Relaxed structures from a DFT study of these cases:
- an inhibitor layer of trimethoxy(propyl)silane (bound by Si(nPr)(OMe)3 + H* → SiC5H13O2* + CH4O) on amorphous TiO2 with 4.1 OH per nm²
- a full inhibitor layer of trimethoxy(propyl)silane (bound by Si(nPr)(OMe)3 + H* → SiC5H13O2* + CH4O) on amorphous TiO2 with 4.1 OH per nm²

They can include metastable forms and reference structures, such as a clean host or a free molecule. Learned potentials proposed many of the starting structures, and made any amorphous part.

A slab (C10H30O79Si2Ti36), relaxed in r2SCAN+rVV10 with the first 47 atoms held:
157
Lattice="13 0 0 -6.5 11.2583 0 0 0 30" pbc="T T F"
O 7.145 3.862 6
O -3.152 5.491 6.403
O 4.19 3.112 6.476
O 3.922 0.177 6.751
Ti 8.773 4.061 6.781
O -2.293 8.465 6.923
O 9.6 2.466 7.042
Ti 5.65 3.967 7.07
Ti -2.344 6.75 7.475
Ti 3.905 1.723 7.724
O 5.365 5.664 7.66
Ti -2.189 10.043 7.885
O -0.652 6.258 7.987
Ti 9.406 1.253 8.396
O 8.118 4.448 8.43
O 4.618 8.38 8.356
O 4.009 11.092 8.418
O 5.609 2.754 8.466
O 7.615 0.843 8.588
O 2.293 1.978 8.579
O -0.467 9.516 8.633
O -3.709 9.711 8.83
Ti 5.281 6.845 9.042
O 4.681 0.531 9.054
O -3.212 6.684 9.059
O 7.301 7.459 9.077
O 1.489 4.777 9.332
O 6.505 10.214 9.357
Ti 4.756 9.804 9.48
Ti 6.247 1.338 9.596
Ti 8.244 5.801 9.605
Ti 0.101 5.889 9.558
Ti -5.105 9.102 9.731
O 9.809 2.031 9.945
O 3.756 6.204 9.909
Ti 1.299 1.832 10.098
Ti 0.307 9.35 10.187
O 2.165 9.78 10.227
O -0.526 1.768 10.281
O 6.402 5.481 10.282
O 0.693 7.411 10.531
Ti 2.87 4.807 10.566
O -1.097 5.112 10.661
O 4.293 3.589 10.766
O 5.373 8.192 10.752
O -0.17 11.157 10.923
O 1.778 0.325 10.963
O 6.783 2.569 11.064
Ti 10.988 1.417 11.203
O 8.891 5.044 11.159
O 1.815 3.075 11.344
O -1.385 8.989 11.281
O 4.388 10.707 11.303
Ti 5.812 4.255 11.439
O -4.364 8.73 11.401
Ti -2.46 4.949 11.829
Ti 2.647 10.127 11.967
O 10.688 3.06 12.128
O 1.974 5.526 12.095
O 8.759 0.718 12.15
Ti 1.511 7.294 12.292
Ti -2.845 8.566 12.328
O 4.717 5.588 12.381
Ti 5.078 7.505 12.373
O 3.115 8.136 12.353
O 0.914 9.354 12.419
O -2.433 6.761 12.53
Ti -0.772 10.429 12.608
Ti 2.099 0.043 12.726
Ti 7.448 1.844 12.676
O -2.72 10.592 12.752
O 6.825 7.04 12.953
O 11.869 1.19 13.085
Ti 1.85 3.344 13.207
O 6.351 3.866 13.311
O -5.735 10.278 13.382
O 6.247 0.744 13.466
O 2.032 1.592 13.616
O 5.355 8.89 13.623
O -2.237 4.745 13.777
O 0.443 6.837 13.82
Ti -1.467 2.992 13.862
O 0.241 3.709 13.919
H 0.182 5.903 13.896
Ti 5.311 10.779 13.92
O -3.789 8.168 14.049
Ti 7.3 8.379 14.038
O -1.158 9.167 13.991
O 8.393 2.579 14.119
O 3.45 10.539 14.096
O 3.271 3.926 14.182
Ti 4.774 4.895 14.193
Ti -2.946 6.423 14.419
O 4.3 6.591 14.69
H 7.102 0.345 14.979
O 8.525 5.578 15.013
Ti 7.495 4.121 15.06
Ti -0.341 8.204 15.233
O 1.461 8.76 15.197
O 10.793 2.445 15.384
O -1.644 6.849 15.537
O 7.836 0.312 15.622
O 5.889 11.149 15.592
O 5.87 4.614 15.685
O 6.766 7.918 15.695
Ti 9.08 1.836 15.78
Ti 2.63 9.967 15.761
H 0.84 2.455 15.924
O -4.637 10.465 15.894
H -2.581 10.554 16.02
Ti 5.021 7.521 16.093
H 3.193 1.855 16.41
O 4.044 8.995 16.385
O 8.173 3.156 16.535
H -3.31 9.012 16.493
C -3.42 10.094 16.542
Si 0.682 0.1 16.598
H 2.554 4.269 16.736
O 9.896 0.391 16.811
H 10.865 0.367 16.763
C 1.077 1.892 16.83
O -0.618 9.076 16.828
C 2.534 2.157 17.232
H 5.913 0.695 17.354
H 0.401 2.271 17.606
C 2.795 3.617 17.579
H 5.271 5.662 17.553
O 4.923 6.562 17.628
H -3.407 10.406 17.591
H 3.843 3.777 17.838
O 1.74 9.678 17.79
H 7.388 8.807 17.952
H 2.804 1.533 18.091
Si 0.081 9.776 18.102
O -6.161 10.82 18.095
C 6.045 0.271 18.354
H 2.186 3.932 18.431
H 5.73 9.121 18.505
C 6.763 9.475 18.55
H -0.737 7.035 18.736
H 5.051 0.267 18.817
H 8.019 1.046 18.794
H 3.225 8.626 18.771
C 2.673 9.558 18.888
H 3.36 10.402 18.853
H 6.735 2.206 19.009
C 6.997 1.157 19.172
H 0.949 7.186 19.286
C -0.083 7.496 19.48
O -0.209 8.915 19.457
H 7.097 9.448 19.588
H 2.131 9.553 19.832
H -0.371 7.15 20.472
C 6.96 0.852 20.664
H 0.709 11.067 20.872
H 5.96 1.027 21.068
H 7.659 1.484 21.214
